Relaxed surfaces of SiGe3O8 (C2/m)

Miller indices refer to the conventional cell with roughly a = 8.7 Å, b = 5.6 Å, c = 4.4 Å, beta = 90.2°. A slab's termination, or an adsorbate's site, needn't be the most stable one. Unless it was free, the lattice is the bulk crystal's, which may come from another functional.

A (001) slab (9 Ge, 24 O and 3 Si atoms), relaxed in r2SCAN with the first 12 atoms held:
36
Lattice="5.1817 0 0 -2.1079 4.7336 0 0 0 26.525" pbc="T T F"
O 4.092 0.708 11.309
O 0.466 3.062 11.397
Ge -1.036 2.355 12.212
Ge 0.501 4.722 12.212
O 2.643 1.648 13.027
O -0.983 4.003 13.115
O 0.06 1.564 13.566
O 1.67 4.042 13.566
Ge 1.56 2.352 14.391
Si -2.084 4.718 14.391
O 1.451 0.661 15.216
O 3.061 3.139 15.216
O 3.866 0.854 6.859
O 0.227 3.217 6.891
Ge -0.982 2.315 7.858
Ge 0.56 4.689 7.858
O 2.523 1.726 8.599
O -1.103 4.081 8.688
O 0.005 1.603 9.237
O 1.611 4.077 9.237
Ge 1.555 2.355 10.032
Si -2.099 4.728 10.021
O 1.438 0.665 10.847
O 3.051 3.15 10.847
O 4.104 0.7 15.669
O 0.473 3.058 15.761
Ge -1.025 2.34 16.574
Ge 0.52 4.718 16.574
O 2.595 1.68 17.349
O -1.01 4.021 17.447
O -0.047 1.621 17.991
O 1.574 4.117 17.991
Si -1.995 4.66 18.692
Ge 1.651 2.293 18.795
O 1.25 0.76 19.665
O 2.889 3.282 19.665

A (20-1) slab (12 Ge, 32 O and 4 Si atoms), relaxed in r2SCAN:
48
Lattice="5.644 0 0 -2.822 6.1451 0 0 0 25.4869" pbc="T T F"
O -1.321 3.079 6.873
O 1.321 3.079 6.873
Ge 2.822 3.078 7.832
O 2.822 1.139 7.903
Si 0 3.083 7.933
O 0 1.198 8.037
O 0 4.958 8.003
O 2.822 5.02 7.952
Ge 1.417 0.008 8.282
Ge 4.227 0.008 8.282
O -1.358 3.08 9.228
O 1.358 3.08 9.228
O 1.471 0.017 10.081
O 4.173 0.017 10.081
Ge -1.412 3.089 11.074
Ge 1.412 3.089 11.074
O 2.822 4.298 11.14
O 2.822 1.836 11.161
O 0 1.888 11.235
O 0 4.34 11.222
Ge 0 0.017 11.323
Si 2.822 0.017 11.285
O 1.485 0.017 12.424
O 4.159 0.017 12.424
O 1.485 3.101 13.063
O 4.159 3.101 13.063
Ge 0 3.101 14.164
Si 2.822 3.101 14.202
O 0 1.23 14.252
O 2.822 1.282 14.326
O 2.822 4.923 14.265
O 0 4.965 14.347
Ge 1.412 0.029 14.412
Ge 4.232 0.029 14.412
O 1.471 3.101 15.406
O 4.173 3.101 15.406
O 1.358 0.038 16.259
O 4.286 0.038 16.259
Ge -1.417 3.11 17.205
Ge 1.417 3.11 17.205
O 0 1.92 17.45
O 0 4.243 17.535
O 2.822 4.305 17.484
Si 0 0.035 17.554
O 2.822 1.979 17.584
Ge 2.822 0.04 17.655
O 1.321 0.039 18.614
O 4.323 0.039 18.614

A (100) slab (9 Ge, 24 O and 3 Si atoms), relaxed in r2SCAN with the first 12 atoms held:
36
Lattice="4.3586 0 0 0 5.644 0 0 0 26.4681" pbc="T T F"
O 3.545 1.478 11.296
O 3.545 4.166 11.296
Ge 0.014 0 12.122
Si 0.014 2.822 12.122
O 0.842 1.478 12.949
O 0.842 4.166 12.949
O 3.013 0 13.418
O 3.101 2.822 13.44
Ge 2.2 1.411 14.295
Ge 2.2 4.233 14.295
O 1.3 0 15.15
O 1.388 2.822 15.172
O 3.768 1.312 6.86
O 3.768 4.332 6.86
Ge 4.262 2.822 7.722
Si 4.273 0 7.839
O 0.965 1.342 8.536
O 0.965 4.302 8.536
O 3.149 0 9.134
O 3.056 2.822 9.095
Ge 2.182 1.417 9.946
Ge 2.182 4.227 9.946
O 1.376 0 10.82
O 1.288 2.822 10.802
O 3.559 1.346 15.651
O 3.559 4.298 15.651
Si 0.028 0 16.475
Ge 0.023 2.822 16.473
O 0.909 1.342 17.265
O 0.909 4.302 17.265
O 3.221 0 17.82
O 3.188 2.822 17.876
Ge 2.132 1.4 18.637
Ge 2.132 4.244 18.637
O 1.564 2.822 19.587
O 1.668 0 19.654

A (201) slab (12 Ge, 32 O and 4 Si atoms), relaxed in r2SCAN:
48
Lattice="5.644 0 0 -2.822 6.1649 0 0 0 25.6001" pbc="T T F"
O 0 0.071 6.888
O 0 6.071 6.897
Ge -1.408 6.154 7.97
Ge 1.408 6.154 7.97
O 1.501 1.953 8.073
O 4.143 1.953 8.073
O -1.492 4.189 8.074
O 1.492 4.189 8.074
Ge 0 3.066 8.314
Si 2.822 3.074 8.393
O 0 0.024 9.319
O 0 6.121 9.38
O 0 3.015 10.11
O 2.822 3.107 10.077
Si 0 6.145 11.131
Ge 2.822 6.146 11.143
O 1.48 1.161 11.241
O 4.164 1.161 11.241
O -1.343 4.966 11.238
O 1.343 4.966 11.238
Ge 1.404 3.063 11.36
Ge 4.24 3.063 11.36
O 2.822 3.103 12.517
O 0 3.027 12.551
O 2.822 0.011 13.049
O 2.822 6.099 13.083
Ge -1.404 6.139 14.241
Ge 1.404 6.139 14.241
O 1.342 1.877 14.359
O 4.302 1.877 14.359
O -1.343 4.237 14.362
O 1.343 4.237 14.362
Si 0 3.057 14.469
Ge 2.822 3.056 14.457
O 2.822 0.022 15.49
O 2.822 6.095 15.523
O 0 3.081 16.22
O 2.822 3.013 16.281
Si 2.822 6.128 17.207
Ge 0 6.136 17.286
O 1.321 1.084 17.527
O 4.323 1.084 17.527
O -1.492 5.013 17.527
O 1.492 5.013 17.527
Ge 1.408 3.048 17.63
Ge 4.236 3.048 17.63
O 2.822 2.967 18.712
O 0 3.131 18.703
